Relaxed surfaces of GdPd2Cu3 (Imm2)

Miller indices refer to the conventional cell with roughly a = 4.9 Å, b = 5.5 Å, c = 7.2 Å. A slab's termination, or an adsorbate's site, needn't be the most stable one. Unless it was free, the lattice is the bulk crystal's, which may come from another functional.

A (101) slab (6 Cu, 2 Gd and 4 Pd atoms), relaxed in RPBE with the first 3 atoms held:
12
Lattice="5.222 0 0 -2.3048 4.6859 0 0 0 23.0922" pbc="T T F"
Gd 2.45 1.726 11.262
Cu -0.145 3.341 11.83
Cu 5.044 0.111 12.197
Cu 4.724 0.31 7.729
Cu 2.529 1.676 8.472
Cu -1.285 4.051 9.571
Pd -0.133 1.719 9.781
Pd 1.315 4.046 9.781
Pd 2.17 0.269 13.901
Cu 1.038 2.605 13.937
Pd 3.633 2.62 13.901
Gd 4.779 0.276 15.117

A (101) slab (6 Cu, 2 Gd and 4 Pd atoms), relaxed in RPBE with the first 7 atoms held:
12
Lattice="5.222 0 0 -2.3048 4.6859 0 0 0 23.0922" pbc="T T F"
Cu 4.724 0.31 6.479
Cu 2.529 1.676 7.222
Cu -1.285 4.051 8.321
Pd -0.133 1.719 8.531
Pd 1.315 4.046 8.531
Gd 2.45 1.726 10.012
Cu -0.145 3.341 10.58
Cu 5.085 0.085 10.763
Pd 2.099 0.305 12.63
Pd 3.57 2.667 12.63
Cu 0.983 2.639 12.694
Gd 4.709 0.32 13.795

A (101) slab with C added as an adsorbate (1 C, 6 Cu, 2 Gd and 4 Pd atoms, net moment 0.1 μB), relaxed in RPBE with the first 7 atoms held:
13
Lattice="5.222 0 0 -2.3048 4.6859 0 0 0 23.0922" pbc="T T F"
Cu 4.724 0.31 6.479
Cu 2.529 1.676 7.222
Cu -1.285 4.051 8.321
Pd -0.133 1.719 8.531
Pd 1.315 4.046 8.531
Gd 2.45 1.726 10.012
Cu -0.145 3.341 10.58
Cu 5.108 0.071 10.713
Pd 1.866 0.393 12.602
Pd 3.388 2.838 12.602
Cu 0.757 2.78 13.009
C 2.204 1.879 14.017
Gd 4.354 0.54 14.095

A (101) slab with C added as an adsorbate (1 C, 6 Cu, 2 Gd and 4 Pd atoms, net moment 0.1 μB), relaxed in RPBE with the first 7 atoms held:
13
Lattice="5.222 0 0 -2.3048 4.6859 0 0 0 23.0922" pbc="T T F"
Gd 4.779 0.276 6.726
Pd 2.17 0.269 7.941
Cu 1.038 2.605 7.905
Pd 3.633 2.62 7.941
Cu 5.044 0.111 9.645
Cu -0.145 3.341 10.012
Gd 2.45 1.726 10.58
Cu -1.55 4.134 11.91
Pd -0.039 1.995 12.29
Pd 0.991 4.539 12.769
C 1.563 0.89 13.051
Cu 2.61 2.444 13.485
Cu 0.236 0.149 14.229

A (101) slab (6 Cu, 2 Gd and 4 Pd atoms), relaxed in RPBE with the first 7 atoms held:
12
Lattice="5.222 0 0 -2.3048 4.6859 0 0 0 23.0922" pbc="T T F"
Gd 4.779 0.276 6.726
Pd 2.17 0.269 7.941
Cu 1.038 2.605 7.905
Pd 3.633 2.62 7.941
Cu 5.044 0.111 9.645
Cu -0.145 3.341 10.012
Gd 2.45 1.726 10.58
Pd 1.314 4.071 12.012
Pd -0.108 1.725 12.079
Cu -1.285 4.05 12.233
Cu 2.723 1.998 13.401
Cu 4.696 0.21 14.094

A (101) slab with CH3 added as an adsorbate (1 C, 6 Cu, 2 Gd, 3 H and 4 Pd atoms), relaxed in RPBE with the first 7 atoms held:
16
Lattice="5.222 0 0 -2.3048 4.6859 0 0 0 23.0922" pbc="T T F"
Cu 4.724 0.31 6.479
Cu 2.529 1.676 7.222
Cu -1.285 4.051 8.321
Pd -0.133 1.719 8.531
Pd 1.315 4.046 8.531
Gd 2.45 1.726 10.012
Cu -0.145 3.341 10.58
Cu 5.093 0.08 10.779
Pd 2.096 0.321 12.598
Pd 3.555 2.663 12.598
Cu 0.976 2.644 12.664
Gd 4.724 0.311 14.046
C 4.785 0.283 16.429
H -0.363 1.307 16.839
H -1.885 4.395 16.828
H 1.561 4.518 16.848

A (101) slab with CH3 added as an adsorbate (1 C, 6 Cu, 2 Gd, 3 H and 4 Pd atoms), relaxed in RPBE with the first 7 atoms held:
16
Lattice="5.222 0 0 -2.3048 4.6859 0 0 0 23.0922" pbc="T T F"
Gd 4.779 0.276 6.726
Pd 2.17 0.269 7.941
Cu 1.038 2.605 7.905
Pd 3.633 2.62 7.941
Cu 5.044 0.111 9.645
Cu -0.145 3.341 10.012
Gd 2.45 1.726 10.58
Pd -0.124 1.706 12.07
Pd 1.332 4.045 12.073
Cu -1.293 4.055 12.249
Cu 2.526 1.682 13.333
Cu 4.65 0.362 14.223
C 4.504 0.484 16.159
H -0.715 1.538 16.468
H 1.277 4.675 16.494
H -2.142 4.65 16.567

A (101) slab with CH3 added as an adsorbate (1 C, 6 Cu, 2 Gd, 3 H and 4 Pd atoms), relaxed in RPBE with the first 7 atoms held:
16
Lattice="5.222 0 0 -2.3048 4.6859 0 0 0 23.0922" pbc="T T F"
Gd 4.779 0.276 6.726
Pd 2.17 0.269 7.941
Cu 1.038 2.605 7.905
Pd 3.633 2.62 7.941
Cu 5.044 0.111 9.645
Cu -0.145 3.341 10.012
Gd 2.45 1.726 10.58
Pd 1.395 4.069 11.859
Pd -0.112 1.737 12.066
Cu -1.249 4.091 12.178
Cu 2.439 2.792 13.779
Cu 3.628 0.662 13.995
C 2.888 1.709 15.561
H 2.109 2.483 15.76
H 2.455 0.792 15.999
H 3.78 2.009 16.129
